Relaxed structures: Si0.25Ge0.75/Si0.75Ge0.25 on Si0.5Ge0.5(001)

Each layer is strained to the substrate's lattice, and an alloy is one quasirandom cell.

A superlattice of the two layers (Ge49Si47), relaxed in r2SCAN:
96
Lattice="7.8362 0 0 0 7.8362 0 0 0 33.1787" pbc="T T T"
Ge 3.913 0 0.677
Ge 0 3.937 0.683
Ge 3.918 3.916 0.662
Ge 0.005 7.816 0.713
Ge 1.969 0.011 2.129
Ge 1.961 3.908 2.104
Ge 5.874 3.944 2.115
Ge 5.867 7.81 2.139
Ge 5.856 1.971 3.546
Ge 1.959 5.869 3.522
Si 5.875 5.865 3.526
Ge 1.98 1.967 3.566
Ge 3.941 5.842 4.921
Ge 7.811 5.87 4.937
Si 3.924 1.992 4.95
Ge 7.83 1.965 4.985
Ge 3.928 0.018 6.299
Si 3.902 3.901 6.325
Si 7.825 7.82 6.328
Si 0.014 3.933 6.351
Si 1.965 3.924 7.678
Ge 5.869 3.946 7.707
Ge 1.939 7.829 7.699
Ge 5.896 7.806 7.732
Ge 1.954 1.991 9.092
Ge 5.882 1.965 9.117
Ge 1.986 5.844 9.11
Si 5.852 5.869 9.132
Ge 0 1.972 10.539
Ge 3.918 1.965 10.529
Si 3.942 5.87 10.498
Ge 7.812 5.866 10.508
Ge 3.93 3.956 11.929
Ge 3.926 7.798 11.911
Ge 7.831 7.831 11.943
Ge 7.827 3.925 11.968
Ge 1.97 7.827 13.345
Ge 1.97 3.929 13.364
Ge 5.868 3.946 13.402
Ge 5.869 7.81 13.384
Ge 1.994 1.951 14.779
Ge 5.845 1.956 14.809
Ge 1.957 5.887 14.787
Si 5.879 5.882 14.794
Ge 0.013 1.952 16.203
Si 3.907 1.953 16.209
Ge 3.942 5.884 16.189
Ge 7.811 5.886 16.205
Si 3.891 3.9 17.539
Si 0 0.004 17.601
Si 3.918 0.02 17.562
Si 0.026 3.916 17.567
Si 5.862 0.025 18.909
Si 1.967 3.923 18.912
Ge 5.868 3.891 18.895
Si 1.973 7.832 18.915
Si 1.99 1.958 20.241
Si 5.845 1.939 20.271
Si 1.97 5.879 20.265
Ge 5.866 5.898 20.294
Ge 0.004 1.95 21.591
Si 3.912 1.976 21.619
Si 0.032 5.885 21.618
Si 3.885 5.86 21.65
Ge 3.914 0.008 23.009
Ge 0.027 3.937 22.996
Si 3.893 3.911 22.98
Ge 0.004 7.816 23.027
Si 1.963 0.024 24.388
Si 1.988 3.893 24.364
Ge 5.847 3.922 24.382
Si 5.873 7.833 24.406
Si 5.874 1.939 25.749
Si 1.963 1.96 25.721
Ge 1.968 5.876 25.729
Si 5.87 5.898 25.758
Si 0.011 1.958 27.066
Si 3.908 1.952 27.074
Si 3.935 5.884 27.103
Si 7.821 5.879 27.095
Si 0.006 0.01 28.424
Si 3.911 0.004 28.428
Si 0.025 3.91 28.406
Si 3.894 3.915 28.403
Si 5.875 0.025 29.747
Si 1.962 3.92 29.768
Ge 5.875 3.891 29.753
Si 1.961 7.835 29.772
Si 5.851 1.93 31.119
Si 1.983 1.957 31.103
Si 1.957 5.879 31.118
Ge 5.88 5.907 31.138
Ge 7.835 1.949 32.46
Si 3.918 1.952 32.462
Si 0.03 5.885 32.486
Si 3.889 5.882 32.476
